Relaxed crystal structures

MgZrF6 (R-3), relaxed in r2SCAN:
{"group": "R-3", "cell": {"a": 5.53, "c": 13.834}, "sites": [["Mg", "3a", 0, 0, 0], ["Zr", "3b", 0, 0, 0.5], ["F", "18f", 0.2238, 0.3301, 0.0827]]}

MgZrF6 (Fm-3m), relaxed in PBEsol:
{"group": "Fm-3m", "cell": {"a": 7.989}, "sites": [["Mg", "4a", 0, 0, 0], ["Zr", "4b", 0.5, 0.5, 0.5], ["F", "24e", 0.2488, 0, 0]]}

Mg2Hg2SF6 (Fd-3m), relaxed in r2SCAN:
{"group": "Fd-3m", "origin": 2, "cell": {"a": 10.707}, "sites": [["Mg", "16c", 0, 0, 0], ["Hg", "16d", 0.5, 0.5, 0.5], ["F", "48f", 0.3168, 0.125, 0.125], ["S", "8b", 0.375, 0.375, 0.375]]}

MgSnF6 (R-3), relaxed in r2SCAN:
{"group": "R-3", "cell": {"a": 5.198, "c": 13.746}, "sites": [["Mg", "3a", 0, 0, 0], ["Sn", "3b", 0, 0, 0.5], ["F", "18f", 0.2787, 0.3339, 0.0837]]}

MgIn2F4 (I4/mmm), relaxed in r2SCAN:
{"group": "I4/mmm", "cell": {"a": 3.931, "c": 14.962}, "sites": [["Mg", "2a", 0, 0, 0], ["In", "4e", 0, 0, 0.3519], ["F", "4c", 0, 0.5, 0], ["F", "4e", 0, 0, 0.1316]]}

Mg2ZrCl2F6 (C2/m), relaxed in r2SCAN:
{"group": "C2/m", "cell": {"a": 9.235, "b": 6.062, "c": 7.264, "beta": 96.98}, "sites": [["Zr", "2a", 0, 0, 0], ["Mg", "4i", 0.3847, 0, 0.2926], ["Cl", "4i", 0.6514, 0, 0.3906], ["F", "4i", 0.1786, 0, 0.187], ["F", "8j", 0.91, 0.2389, 0.143]]}

Mg3Zr2Cl2F12 (C2/m), relaxed in r2SCAN:
{"group": "C2/m", "cell": {"a": 9.423, "b": 5.829, "c": 12.548, "beta": 109.32}, "sites": [["Mg", "2a", 0, 0, 0], ["Mg", "4i", 0.8508, 0, 0.3725], ["Zr", "4i", 0.4243, 0, 0.19], ["Cl", "4i", 0.1302, 0, 0.435], ["F", "4i", 0.2209, 0, 0.0684], ["F", "8j", 0.9875, 0.247, 0.1061], ["F", "4i", 0.63, 0, 0.306], ["F", "8j", 0.3511, 0.2393, 0.276]]}

Mg(BF4)I (C2/c), relaxed in r2SCAN:
{"group": "C2/c", "cell": {"a": 7.951, "b": 8.027, "c": 9.292, "beta": 126.66}, "sites": [["Mg", "4b", 0, 0.5, 0], ["B", "4e", 0, 0.1832, 0.25], ["I", "4e", 0, 0.6849, 0.25], ["F", "8f", 0.1774, 0.0826, 0.3595], ["F", "8f", 0.027, 0.2848, 0.1415]]}

Mg(BF4)I (Cm), relaxed in r2SCAN:
{"group": "Cm", "cell": {"a": 7.915, "b": 6.407, "c": 4.735, "beta": 88.64}, "sites": [["Mg", "2a", 0, 0, 0], ["I", "2a", 0.8182, 0, 0.5084], ["B", "2a", 0.4091, 0, 0.1021], ["F", "4b", -0.0025, 0.321, 0.001], ["F", "2a", 0.2458, 0, 0.9725], ["F", "2a", 0.3899, 0, 0.3843]]}

Mg(BF4)Br (C2/c), relaxed in r2SCAN:
{"group": "C2/c", "cell": {"a": 7.695, "b": 7.781, "c": 8.748, "beta": 125.01}, "sites": [["Mg", "4b", 0, 0.5, 0], ["B", "4e", 0, 0.1681, 0.25], ["Br", "4e", 0, 0.6669, 0.25], ["F", "8f", 0.1788, 0.064, 0.3612], ["F", "8f", 0.0289, 0.2723, 0.1352]]}

Mg(BF4)Br (P42/mmc), relaxed in r2SCAN:
{"group": "P4_2/mmc", "cell": {"a": 5.146, "c": 8.898}, "sites": [["Mg", "2c", 0, 0.5, 0], ["B", "2e", 0, 0, 0.25], ["Br", "2b", 0.5, 0.5, 0], ["F", "8o", 0, 0.2221, 0.1596]]}

Mg(BF4)I (P42/ncm), relaxed in PBEsol:
{"group": "P4_2/ncm", "origin": 2, "cell": {"a": 7.441, "c": 8.738}, "sites": [["Mg", "4c", 0, 0, 0.5], ["B", "4b", 0.75, 0.25, 0.75], ["I", "4e", 0.25, 0.25, 0.0963], ["F", "16j", 0.114, 0.6769, 0.1568]]}

Mg(BF4)I (P42/ncm), relaxed in r2SCAN:
{"group": "P4_2/ncm", "origin": 2, "cell": {"a": 7.46, "c": 8.681}, "sites": [["Mg", "4c", 0, 0, 0.5], ["B", "4b", 0.75, 0.25, 0.75], ["I", "4e", 0.25, 0.25, 0.0943], ["F", "16j", 0.1163, 0.6748, 0.1564]]}

Mg(BF4)Br (P42/ncm), relaxed in r2SCAN:
{"group": "P4_2/ncm", "origin": 2, "cell": {"a": 7.054, "c": 8.843}, "sites": [["Mg", "4c", 0, 0, 0.5], ["B", "4b", 0.75, 0.25, 0.75], ["Br", "4e", 0.25, 0.25, 0.0807], ["F", "16j", 0.1052, 0.6792, 0.1578]]}

Mg(BF4)I (P42/mbc), relaxed in r2SCAN:
{"group": "P4_2/mbc", "cell": {"a": 10.539, "c": 8.728}, "sites": [["Mg", "8h", 0.0211, 0.2455, 0], ["B", "4b", 0, 0, 0.25], ["B", "4d", 0, 0.5, 0.25], ["I", "8h", 0.2697, 0.3223, 0], ["F", "16i", 0.0449, 0.0997, 0.1579], ["F", "16i", 0.9977, 0.3907, 0.1583]]}

Mg(BF4)I (P3), relaxed in r2SCAN:
{"group": "P3", "cell": {"a": 4.526, "c": 7.384}, "sites": [["Mg", "1a", 0, 0, 0], ["I", "1b", "1/3", "2/3", 0.7966], ["B", "1c", "2/3", "1/3", 0.2553], ["F", "1c", "2/3", "1/3", 0.436], ["F", "3d", 0.3582, 0.2916, 0.1811]]}
